Relaxed structures from a DFT study of interstitial H in amorphous In-Ga-Zn oxide (In:Ga:Zn = 1:1:2)

They can include metastable forms and reference structures, such as a clean host or a free molecule. Learned potentials proposed many of the starting structures, and made any amorphous part.

A periodic cell (Ga18HIn18O90Zn36, charge +1), relaxed in r2SCAN:
163
Lattice="12.8336 0 0 0 12.8336 0 0 0 12.8336" pbc="T T T"
O 2.245 12.615 0.043
O 3.054 7.193 0.08
Zn 4.9 7.921 0.063
O 7.864 9.36 0.07
Zn 5.743 12.376 0.092
O 11.386 5.325 0.183
O 8.105 5.928 0.227
Zn 11.865 1.632 0.528
H 11.297 4.426 0.524
O 7.637 12.724 0.692
O 0.569 6.991 1.048
Ga 8.334 1.664 1.131
O 3.659 2.12 1.142
Zn 8.137 7.655 1.07
O 12.496 12.707 1.143
O 10.17 7.849 1.253
O 1.661 10.041 1.332
Zn 3.115 11.239 1.328
Ga 2.154 1.092 1.41
O 10.163 1.435 1.408
O 0.817 2.398 1.407
O 9.945 10.7 1.385
Zn 7.934 10.832 1.416
O 5.539 4.627 1.528
Ga 2.204 6.211 1.473
O 4.924 11.541 1.61
O 5.442 7.811 1.875
In 11.649 6.64 2.142
Zn 4.094 3.567 2.308
In 10.804 12.416 2.268
Zn 10.385 9.253 2.615
O 2.51 4.799 2.702
O 7.897 2.201 2.824
In 6.291 6.027 2.828
O 2.525 0.039 2.916
Zn 0.772 3.657 2.903
O 7.951 7.221 2.934
Zn 1.164 8.932 2.899
O 2.583 7.533 2.959
O 7.126 10.579 3.146
O 12.088 4.948 3.165
O 12.085 8.526 3.204
Ga 4.331 8.176 3.267
Ga 5.398 11.156 3.351
Zn 1.066 11.956 3.693
O 9.268 12.513 3.666
Zn 6.527 2.89 3.901
O 12.104 12.434 3.92
O 4.199 9.86 3.97
O 4.649 2.766 4.065
Zn 3.764 0.889 4.23
O 4.838 6.662 4.326
O 9.422 9.442 4.312
Ga 8.466 11.025 4.336
In 9.244 1.669 4.388
O 7.082 4.795 4.436
O 1.119 10.18 4.458
O 10.002 3.63 4.631
In 2.84 5.9 4.575
Ga 8.484 7.849 4.558
O 5.351 12.555 4.563
O 0.29 3.028 4.688
Ga 11.822 4.305 4.934
O 9.8 6.578 4.939
Zn 12.012 9.57 4.877
Ga 8.866 4.981 5.075
O 0.967 6.108 5.274
Zn 2.785 9.97 5.446
O 7.381 1.701 5.582
Ga 11.707 12.64 5.702
O 7.153 7.712 5.794
Ga 6.575 0.049 5.936
O 2.973 1.496 5.872
O 10.423 1.068 6.014
O 7.822 11.511 5.976
Zn 1.158 2.14 6.14
O 11.136 10.909 6.116
In 4.278 2.977 6.282
O 3.736 5.033 6.272
In 6.097 5.84 6.265
O 2.758 8.171 6.357
O 12.155 8.255 6.351
Ga 0.987 7.414 6.504
O 0.413 0.33 6.563
Zn 10.841 6.765 6.598
O 11.533 4.912 6.669
O 2.936 11.486 6.678
O 8.247 4.99 6.816
Zn 7.736 2.951 7.043
O 6 3.788 7.116
Zn 7.027 9.127 7.108
Zn 9.399 11.273 7.205
O 5.188 9.7 7.278
Zn 11.942 9.84 7.555
Ga 4.455 11.355 7.649
O 5.737 12.703 7.577
O 1.377 3.38 7.741
Ga 4.133 8.21 7.657
Ga 1.477 12.14 7.673
O 8.731 9.579 7.761
Zn 10.443 1.54 7.899
Zn 2.786 4.73 7.965
O 5.412 6.92 7.972
Zn 12.504 4.135 8.155
O 0.737 10.586 8.222
O 0.766 6.92 8.26
O 10.23 12.457 8.449
O 9.016 2.817 8.47
O 3.903 3 8.464
O 10.069 6.793 8.453
In 9.019 4.994 8.771
O 11.825 2.352 8.987
Zn 2.263 2.29 9.139
O 1.728 0.372 9.217
In 5.655 3.612 9.301
O 3.27 8.5 9.271
O 11.485 9.172 9.316
In 9.32 8.727 9.511
O 4.137 11.573 9.472
Ga 2.025 7.203 9.553
O 6.713 1.846 9.723
O 2.966 5.634 9.655
In 11.85 7.096 9.652
In 5.821 0.006 9.8
O 7.115 5.046 9.754
Zn 6.221 6.834 9.842
Zn 0.013 1.076 10.073
O 12.376 5.089 10.067
O 7.285 8.47 10.079
Zn 0.225 10.266 10.052
Ga 10.526 12.106 10.195
Zn 3.627 9.985 10.521
In 8.534 2.385 10.602
Zn 11.389 3.484 10.58
O 9.631 4.261 10.736
O 12.301 12.118 10.736
Zn 2.838 0.085 10.926
O 0.814 7.352 10.956
O 9.608 10.648 10.964
O 9.601 0.658 11.088
O 2.471 2.143 11.085
O 10.206 7.547 11.143
O 6.818 11.486 11.079
O 1.823 10.245 11.251
O 4.99 3.806 11.399
Ga 6.744 9.635 11.388
O 4.738 0.449 11.58
In 3.627 5.454 11.603
O 12.444 2.323 11.69
O 5.472 6.465 11.654
O 4.969 9.516 11.837
Zn 8.473 12.128 11.845
Zn 0.262 5.649 11.931
Zn 9.673 5.836 11.995
Zn 4.199 2.223 12.131
O 12.309 9.632 12.335
Zn 1.333 3.017 12.358
In 6.625 4.652 12.508
In 10.297 9.274 12.475
O 7.747 2.749 12.57
In 1.337 8.581 12.604
In 0.465 11.439 12.635
O 1.907 4.838 12.675

A periodic cell (Ga18HIn18O90Zn36, charge +1), relaxed in HSE06:
163
Lattice="12.8336 0 0 0 12.8336 0 0 0 12.8336" pbc="T T T"
O 2.233 12.62 0.046
O 3.041 7.192 0.064
Zn 4.89 7.913 0.056
O 7.87 9.358 0.072
Zn 5.743 12.404 0.124
O 11.387 5.328 0.177
O 8.1 5.923 0.195
Zn 11.878 1.623 0.525
H 11.296 4.437 0.524
O 7.638 12.723 0.688
O 0.572 6.99 1.042
Ga 8.34 1.663 1.133
O 3.656 2.13 1.135
Zn 8.154 7.633 1.063
O 12.483 12.692 1.135
O 10.181 7.846 1.253
O 1.664 10.035 1.318
Zn 3.103 11.254 1.325
Ga 2.161 1.099 1.411
O 10.163 1.421 1.387
O 0.824 2.396 1.4
O 9.95 10.697 1.394
Zn 7.941 10.825 1.419
Ga 2.208 6.225 1.466
O 5.574 4.616 1.569
O 4.912 11.55 1.623
O 5.425 7.799 1.873
In 11.663 6.65 2.137
Zn 4.096 3.568 2.309
In 10.797 12.419 2.26
Zn 10.382 9.246 2.622
O 2.513 4.813 2.692
O 7.903 2.183 2.828
O 2.516 0.059 2.922
Zn 0.764 3.671 2.892
In 6.278 6.045 2.851
O 7.935 7.225 2.932
O 2.583 7.538 2.945
Zn 1.166 8.943 2.893
O 7.122 10.6 3.147
O 12.073 4.96 3.162
O 12.087 8.527 3.202
Ga 4.322 8.181 3.259
Ga 5.396 11.16 3.357
Zn 1.055 11.974 3.699
O 9.275 12.514 3.665
Zn 6.539 2.909 3.892
O 12.085 12.416 3.913
O 4.207 9.858 3.97
O 4.661 2.771 4.064
Zn 3.776 0.897 4.237
O 4.824 6.675 4.32
O 9.397 9.438 4.304
Ga 8.464 11.03 4.332
In 9.227 1.651 4.403
O 7.077 4.809 4.446
O 1.135 10.19 4.45
O 9.977 3.617 4.621
In 2.852 5.901 4.564
Ga 8.474 7.845 4.556
O 5.35 12.548 4.578
O 0.279 3.023 4.668
Ga 11.793 4.273 4.911
O 9.781 6.575 4.948
Zn 12.042 9.566 4.883
Ga 8.86 4.979 5.078
O 1.006 6.132 5.273
Zn 2.794 9.983 5.453
O 7.38 1.69 5.591
Ga 11.698 12.633 5.695
O 7.151 7.695 5.796
Ga 6.574 0.041 5.949
O 2.987 1.526 5.87
O 10.426 1.069 6.011
O 7.835 11.525 5.97
Zn 1.161 2.144 6.124
O 11.138 10.904 6.118
In 4.28 3 6.274
O 3.741 5.04 6.261
In 6.11 5.836 6.289
O 2.758 8.197 6.384
O 12.169 8.25 6.351
O 0.422 0.318 6.527
Ga 1.004 7.421 6.51
O 11.542 4.898 6.638
Zn 10.853 6.75 6.592
O 2.941 11.49 6.7
O 8.251 4.975 6.817
Zn 7.727 2.949 7.043
O 5.995 3.792 7.115
Zn 7.018 9.087 7.133
Zn 9.394 11.255 7.209
O 5.189 9.708 7.31
Zn 11.95 9.831 7.555
O 5.748 12.692 7.595
O 1.385 3.381 7.733
Ga 4.133 8.22 7.672
Ga 4.455 11.36 7.673
Ga 1.469 12.149 7.667
O 8.715 9.572 7.787
Zn 10.424 1.525 7.908
Zn 2.789 4.733 7.962
O 5.423 6.939 7.969
Zn 12.506 4.124 8.137
O 0.723 10.607 8.227
O 0.766 6.929 8.262
O 8.998 2.809 8.479
O 3.916 3.027 8.462
O 10.074 6.768 8.459
O 10.226 12.443 8.456
In 9.012 4.981 8.769
O 11.819 2.352 8.976
Zn 2.287 2.282 9.119
O 1.715 0.384 9.206
In 5.663 3.604 9.309
O 3.267 8.495 9.281
O 11.482 9.159 9.314
In 9.327 8.717 9.516
O 4.134 11.589 9.49
In 11.847 7.094 9.648
Ga 2.017 7.207 9.557
O 6.701 1.842 9.744
O 7.109 5.042 9.718
O 2.962 5.646 9.655
In 5.829 12.831 9.815
Zn 6.233 6.827 9.858
Zn 0.003 1.078 10.073
O 12.369 5.099 10.059
O 7.305 8.458 10.095
Zn 0.219 10.278 10.053
Ga 10.519 12.103 10.2
Zn 3.627 9.982 10.528
In 8.521 2.385 10.608
Zn 11.394 3.488 10.566
O 9.624 4.246 10.723
O 12.29 12.121 10.744
Zn 2.843 0.093 10.924
O 0.804 7.361 10.952
O 9.62 10.645 10.978
O 9.58 0.659 11.069
O 2.48 2.137 11.075
O 10.21 7.553 11.141
O 6.832 11.475 11.055
O 1.816 10.243 11.259
O 5 3.814 11.408
Ga 6.757 9.633 11.388
O 4.751 0.447 11.589
In 3.626 5.451 11.589
O 12.444 2.33 11.686
O 5.463 6.444 11.663
O 4.985 9.504 11.826
Zn 8.47 12.124 11.84
Zn 0.265 5.655 11.925
Zn 9.677 5.828 11.98
Zn 4.2 2.223 12.122
Zn 1.338 3.013 12.348
O 12.308 9.638 12.349
In 6.615 4.642 12.546
In 10.304 9.273 12.479
O 7.748 2.75 12.577
In 1.325 8.583 12.598
In 0.464 11.435 12.639
O 1.912 4.839 12.653

A periodic cell (Ga18HIn18O90Zn36, charge -1), relaxed in r2SCAN:
163
Lattice="12.8336 0 0 0 12.8336 0 0 0 12.8336" pbc="T T T"
O 2.217 12.626 0.033
Zn 4.829 7.935 0.06
O 7.848 9.352 0.054
Zn 5.723 12.321 0.082
O 11.444 5.364 0.166
O 8.114 5.898 0.227
Zn 11.818 1.664 0.502
O 7.611 12.683 0.686
H 3.886 5.449 1.005
Zn 8.152 7.632 1.018
Ga 8.319 1.628 1.112
O 3.617 2.163 1.133
O 12.454 12.718 1.129
O 0.717 7.083 1.243
O 10.161 7.834 1.217
Zn 3.061 11.235 1.315
Ga 2.126 1.111 1.394
O 10.133 1.38 1.366
O 0.766 2.389 1.374
Ga 2.37 6.163 1.385
O 1.579 10.085 1.376
O 9.93 10.667 1.404
Zn 7.934 10.804 1.412
O 4.871 11.522 1.599
O 5.882 4.338 1.782
O 5.407 7.801 1.869
In 11.659 6.496 1.957
Zn 4.01 3.667 2.254
In 10.772 12.401 2.268
Zn 10.398 9.181 2.603
O 7.866 2.114 2.813
O 2.384 4.727 2.78
In 6.31 6.084 2.825
Zn 1.112 8.742 2.828
O 2.488 0.06 2.903
Zn 0.667 3.619 2.862
O 7.953 7.289 2.9
O 2.642 7.462 2.997
O 7.076 10.536 3.114
O 12.042 8.416 3.226
O 12.068 4.981 3.293
Ga 4.335 8.159 3.302
Ga 5.354 11.126 3.33
Zn 6.478 3.176 3.481
Zn 1.054 11.819 3.554
O 9.215 12.43 3.665
O 12.12 12.399 3.878
O 4.66 2.792 4.005
O 4.185 9.836 3.989
Zn 3.763 0.929 4.188
O 9.429 9.416 4.305
Ga 8.41 10.943 4.319
O 4.856 6.66 4.353
O 1.113 10.087 4.401
In 8.992 1.513 4.498
O 7.05 4.905 4.474
In 2.889 5.811 4.536
Ga 8.465 7.843 4.554
O 5.247 12.468 4.575
O 0.553 3.226 4.779
Zn 12.009 9.513 4.845
O 9.765 6.561 4.958
Ga 12.514 4.815 5.101
Ga 8.79 5.025 5.255
O 1.025 6.143 5.342
O 9.299 3.329 5.412
Zn 2.757 9.966 5.424
O 7.233 1.47 5.714
O 7.065 7.874 5.716
Ga 11.73 12.606 5.656
O 3.085 1.491 5.904
O 10.335 0.877 6.016
O 7.699 11.319 5.974
Ga 6.436 12.716 5.986
O 11.155 10.876 6.085
Zn 1.276 2.145 6.169
In 4.445 2.966 6.215
O 3.752 4.998 6.261
In 6.096 5.928 6.294
O 2.746 8.185 6.396
O 12.152 8.237 6.361
O 0.418 0.359 6.517
Zn 10.757 6.796 6.639
Ga 1.002 7.483 6.59
O 11.616 5.009 6.683
O 2.892 11.453 6.694
Zn 7.85 2.928 6.874
O 8.137 5.438 6.952
Zn 7.041 9.328 6.985
O 6.118 3.796 7.113
Zn 9.417 11.301 7.159
O 5.152 9.676 7.358
Zn 11.892 9.829 7.555
Ga 4.106 8.189 7.726
Ga 4.346 11.285 7.748
Ga 1.433 12.151 7.653
O 5.677 12.565 7.658
Zn 10.404 1.566 7.833
O 1.394 3.397 7.775
O 8.746 9.618 7.768
Zn 2.86 4.705 7.983
O 5.322 6.855 8.036
Zn 12.496 4.125 8.191
O 0.693 10.598 8.197
O 0.771 6.932 8.304
O 3.957 2.984 8.429
O 10.193 12.472 8.447
O 8.987 2.87 8.453
O 10.059 6.812 8.485
In 8.949 5.026 8.821
O 11.773 2.347 8.956
Zn 2.309 2.295 9.137
O 1.7 0.392 9.181
In 5.703 3.585 9.281
O 3.218 8.484 9.326
O 11.463 9.186 9.319
In 9.277 8.718 9.504
Ga 2 7.153 9.643
O 4.037 11.566 9.559
O 6.71 1.804 9.74
O 2.962 5.599 9.699
In 11.808 7.097 9.68
In 5.783 12.82 9.818
O 7.085 5.029 9.86
Zn 6.187 6.812 9.889
Zn 12.814 1.074 10.016
O 12.324 5.065 9.995
Zn 0.199 10.267 10.032
O 7.236 8.465 10.068
Ga 10.501 12.102 10.182
In 8.538 2.377 10.576
Zn 11.366 3.48 10.614
Zn 3.572 9.945 10.6
O 9.609 4.25 10.748
O 12.278 12.112 10.705
Zn 2.813 0.064 10.914
O 0.712 7.348 10.965
O 9.581 10.655 10.963
O 9.588 0.651 11.088
O 2.475 2.126 11.076
O 10.132 7.556 11.129
O 6.804 11.474 11.066
O 1.76 10.274 11.257
O 5.009 3.789 11.423
Ga 6.724 9.626 11.383
O 4.723 0.437 11.602
O 12.44 2.265 11.637
In 3.629 5.437 11.673
O 5.481 6.459 11.719
Zn 8.456 12.124 11.837
Zn 0.143 5.604 11.906
O 4.963 9.562 11.876
Zn 4.189 2.216 12.13
Zn 9.782 5.768 12.12
Zn 1.289 3.031 12.311
O 12.258 9.651 12.354
In 6.647 4.609 12.532
In 10.257 9.258 12.459
O 7.739 2.701 12.553
O 1.801 4.859 12.584
In 1.249 8.589 12.617
In 0.422 11.459 12.623
O 2.966 7.372 12.702

A periodic cell (Ga18HIn18O90Zn36, charge -1), relaxed in HSE06:
163
Lattice="12.8336 0 0 0 12.8336 0 0 0 12.8336" pbc="T T T"
O 2.208 12.627 0.039
Zn 4.822 7.923 0.053
O 7.855 9.348 0.055
Zn 5.725 12.352 0.115
O 11.446 5.371 0.166
O 8.109 5.89 0.2
Zn 11.832 1.655 0.506
O 7.615 12.683 0.685
H 3.895 5.456 0.994
Zn 8.171 7.612 1.011
Ga 8.324 1.629 1.115
O 3.621 2.165 1.125
O 12.441 12.701 1.123
O 0.718 7.078 1.221
O 10.173 7.834 1.216
Zn 3.054 11.247 1.312
Ga 2.139 1.114 1.396
O 10.132 1.37 1.357
O 0.777 2.381 1.373
Ga 2.373 6.171 1.375
O 1.587 10.075 1.356
O 9.936 10.667 1.412
Zn 7.941 10.795 1.415
O 4.864 11.531 1.615
O 5.885 4.366 1.796
In 11.673 6.501 1.941
O 5.385 7.798 1.873
Zn 4.013 3.66 2.257
In 10.764 12.404 2.265
Zn 10.399 9.176 2.606
O 7.871 2.106 2.817
O 2.396 4.739 2.776
In 6.288 6.107 2.843
Zn 1.114 8.764 2.82
O 2.487 0.076 2.91
Zn 0.671 3.629 2.854
O 7.935 7.29 2.895
O 2.63 7.467 2.991
O 7.075 10.554 3.116
O 12.05 8.428 3.221
O 12.078 5.002 3.284
Ga 4.317 8.164 3.298
Ga 5.354 11.127 3.339
Zn 6.496 3.199 3.471
Zn 1.046 11.854 3.575
O 9.222 12.43 3.673
O 12.1 12.392 3.876
O 4.68 2.793 4.004
O 4.19 9.835 3.992
Zn 3.787 0.932 4.198
O 9.41 9.412 4.295
Ga 8.411 10.946 4.318
O 4.838 6.672 4.352
O 1.128 10.109 4.397
In 8.982 1.501 4.508
O 7.041 4.93 4.478
In 2.887 5.817 4.526
Ga 8.457 7.839 4.545
O 5.253 12.458 4.594
O 0.549 3.231 4.766
Zn 12.04 9.514 4.849
O 9.75 6.562 4.963
Ga 12.525 4.822 5.088
Ga 8.783 5.027 5.25
O 1.037 6.144 5.341
O 9.272 3.33 5.383
Zn 2.763 9.973 5.435
O 7.252 1.44 5.735
O 7.071 7.86 5.721
Ga 11.719 12.605 5.655
O 3.096 1.518 5.899
O 10.347 0.894 6.011
O 7.704 11.308 5.974
Ga 6.441 12.701 6.006
O 11.155 10.874 6.088
Zn 1.274 2.147 6.157
In 4.434 2.996 6.202
O 3.734 5.002 6.248
In 6.114 5.928 6.311
O 2.736 8.196 6.411
O 12.163 8.232 6.359
O 0.429 0.343 6.485
Zn 10.757 6.785 6.641
Ga 1.005 7.472 6.594
O 11.629 5.009 6.665
O 2.895 11.452 6.719
Zn 7.844 2.935 6.863
O 8.142 5.417 6.952
Zn 7.037 9.316 6.989
O 6.106 3.798 7.098
Zn 9.416 11.279 7.17
O 5.146 9.677 7.377
Zn 11.904 9.819 7.554
Ga 4.101 8.19 7.729
Ga 1.426 12.157 7.651
O 5.69 12.545 7.679
Zn 10.385 1.557 7.845
O 1.395 3.392 7.773
O 8.734 9.609 7.794
Ga 4.347 11.284 7.77
Zn 2.855 4.706 7.985
O 5.32 6.861 8.025
Zn 12.499 4.123 8.186
O 0.679 10.617 8.207
O 0.769 6.932 8.306
O 3.966 3.009 8.427
O 8.965 2.865 8.457
O 10.056 6.791 8.494
O 10.189 12.461 8.452
In 8.943 5.013 8.82
O 11.768 2.347 8.95
Zn 2.33 2.283 9.12
O 1.689 0.399 9.173
In 5.711 3.577 9.275
O 3.211 8.48 9.324
O 11.458 9.171 9.315
In 9.281 8.701 9.509
Ga 1.992 7.154 9.645
O 4.038 11.576 9.574
O 2.959 5.609 9.703
In 11.803 7.095 9.681
O 6.695 1.8 9.756
O 7.077 5.026 9.822
In 5.793 12.807 9.833
Zn 6.195 6.808 9.896
Zn 12.806 1.075 10.022
O 12.313 5.073 9.993
Zn 0.187 10.277 10.038
O 7.253 8.454 10.085
Ga 10.492 12.103 10.187
In 8.518 2.378 10.582
Zn 11.367 3.479 10.6
Zn 3.571 9.937 10.601
O 9.598 4.231 10.737
O 12.266 12.116 10.717
Zn 2.819 0.067 10.916
O 0.703 7.355 10.96
O 9.594 10.655 10.979
O 6.816 11.463 11.049
O 9.564 0.655 11.068
O 2.483 2.115 11.068
O 10.139 7.564 11.13
O 1.755 10.273 11.262
O 5.019 3.796 11.426
Ga 6.735 9.622 11.385
O 4.737 0.434 11.609
O 12.438 2.271 11.639
In 3.63 5.435 11.666
O 5.476 6.442 11.721
Zn 8.453 12.119 11.833
Zn 0.15 5.614 11.908
O 4.975 9.545 11.865
Zn 4.194 2.217 12.117
Zn 9.785 5.753 12.111
Zn 1.295 3.023 12.303
O 12.26 9.653 12.361
In 10.266 9.257 12.46
O 7.734 2.704 12.562
In 6.634 4.606 12.559
O 1.809 4.853 12.568
In 1.247 8.589 12.608
In 0.421 11.452 12.629
O 2.956 7.369 12.689

A periodic cell (Ga18HIn18O90Zn36, charge +1), relaxed in r2SCAN:
163
Lattice="12.8336 0 0 0 12.8336 0 0 0 12.8336" pbc="T T T"
O 2.23 12.609 0.026
O 3.045 7.204 0.066
Zn 4.884 7.926 0.092
O 7.873 9.356 0.073
Zn 5.719 12.374 0.097
O 11.52 5.189 0.313
Zn 11.838 1.677 0.511
O 7.615 12.748 0.682
Zn 8.204 7.61 1.029
Ga 8.327 1.69 1.132
O 3.67 2.107 1.121
O 0.603 7.071 1.124
O 12.46 12.717 1.119
O 10.193 7.866 1.214
O 1.604 10.046 1.343
Zn 3.074 11.219 1.311
Ga 2.159 1.092 1.388
O 10.15 1.443 1.403
O 0.809 2.384 1.385
O 9.933 10.706 1.416
Zn 7.918 10.847 1.406
O 5.587 4.645 1.472
Ga 2.208 6.208 1.455
O 4.884 11.513 1.581
O 5.423 7.806 1.903
In 11.627 6.524 2.025
Zn 4.139 3.563 2.254
In 10.787 12.443 2.27
Zn 10.421 9.217 2.611
O 2.54 4.784 2.653
O 7.885 2.222 2.824
Zn 0.72 3.626 2.843
In 6.264 6.024 2.842
O 2.499 0.045 2.901
O 7.994 7.125 2.865
Zn 1.114 8.845 2.869
O 2.571 7.485 2.995
O 7.074 10.535 3.104
O 12.058 8.433 3.237
O 12.151 4.999 3.301
Ga 4.298 8.156 3.289
Ga 5.348 11.116 3.317
Zn 1.04 11.904 3.619
O 9.206 12.448 3.632
Zn 6.535 2.931 3.931
O 12.113 12.508 3.897
O 4.643 2.781 4.031
O 4.151 9.842 3.959
Zn 3.741 0.9 4.209
O 4.825 6.661 4.345
O 9.402 9.41 4.273
Ga 8.408 10.959 4.3
O 1.087 10.151 4.423
In 9.086 1.538 4.45
O 7.019 4.852 4.489
In 2.901 5.778 4.527
Ga 8.457 7.822 4.495
O 5.247 12.473 4.55
O 0.717 3.307 4.768
Zn 11.999 9.516 4.868
O 9.771 6.561 4.95
Ga 12.57 4.834 5.115
Ga 8.786 5.033 5.244
O 1.056 6.175 5.328
O 9.327 3.344 5.403
Zn 2.758 9.994 5.415
O 7.19 1.569 5.561
O 7.059 7.851 5.66
Ga 11.729 12.612 5.684
O 3.082 1.454 5.926
O 7.717 11.395 5.947
Ga 6.446 12.775 5.934
O 10.305 0.858 6.036
O 11.157 10.879 6.089
Zn 1.276 2.128 6.169
In 4.397 2.949 6.275
O 3.766 4.995 6.263
In 6.086 5.916 6.29
O 2.752 8.22 6.389
O 12.147 8.235 6.376
O 0.415 0.362 6.545
Zn 10.745 6.789 6.642
Ga 1.017 7.515 6.571
O 11.649 5.017 6.686
O 2.885 11.458 6.699
Zn 7.877 2.944 6.855
Zn 7.046 9.319 6.916
O 8.138 5.422 6.952
O 6.121 3.767 7.11
Zn 9.407 11.351 7.13
O 5.176 9.707 7.309
Zn 11.893 9.832 7.569
O 5.694 12.633 7.613
Ga 4.127 8.227 7.695
O 8.76 9.626 7.675
Ga 4.381 11.326 7.698
Ga 1.438 12.142 7.676
Zn 10.409 1.561 7.848
O 1.405 3.391 7.767
Zn 2.846 4.716 7.971
O 5.343 6.887 8.013
Zn 12.511 4.106 8.18
O 0.673 10.602 8.235
O 0.793 6.93 8.282
O 8.988 2.868 8.445
O 3.954 2.998 8.444
O 10.063 6.8 8.523
O 10.186 12.476 8.459
In 8.949 5.018 8.832
O 11.814 2.323 8.937
Zn 2.31 2.299 9.144
O 1.73 0.385 9.198
In 5.721 3.575 9.267
O 3.252 8.498 9.308
O 11.468 9.12 9.337
In 9.287 8.815 9.441
O 4.081 11.565 9.518
In 11.869 7.05 9.611
Ga 2.026 7.183 9.606
O 2.96 5.617 9.668
O 6.717 1.799 9.77
Zn 6.195 6.846 9.841
In 5.801 12.808 9.804
O 7.098 5.03 9.889
Zn 0.021 1.054 10.031
O 12.363 5.06 10.046
O 7.291 8.464 10.084
Zn 0.196 10.242 10.07
Ga 10.521 12.123 10.19
In 8.546 2.346 10.575
Zn 11.429 3.428 10.567
Zn 3.614 9.969 10.568
O 9.663 4.162 10.744
O 12.295 12.104 10.713
Zn 2.833 0.083 10.919
O 9.587 10.666 10.937
O 0.766 7.318 10.974
O 9.619 0.657 11.12
O 2.485 2.147 11.081
O 6.809 11.469 11.078
O 10.041 7.672 11.156
O 1.803 10.226 11.263
O 4.99 3.804 11.372
Ga 6.743 9.621 11.396
H 9.313 7.118 11.502
O 4.734 0.445 11.581
O 12.481 2.255 11.647
In 3.623 5.437 11.611
O 5.455 6.487 11.662
Zn 8.444 12.152 11.829
O 4.973 9.514 11.86
Zn 0.165 5.61 11.979
Zn 4.209 2.228 12.11
Zn 1.319 3.033 12.335
O 12.28 9.644 12.283
In 6.635 4.708 12.405
Zn 9.797 5.041 12.498
In 10.266 9.381 12.514
O 7.853 2.842 12.58
In 1.303 8.577 12.602
In 0.442 11.45 12.625
O 1.892 4.851 12.671
O 8.205 5.979 12.813
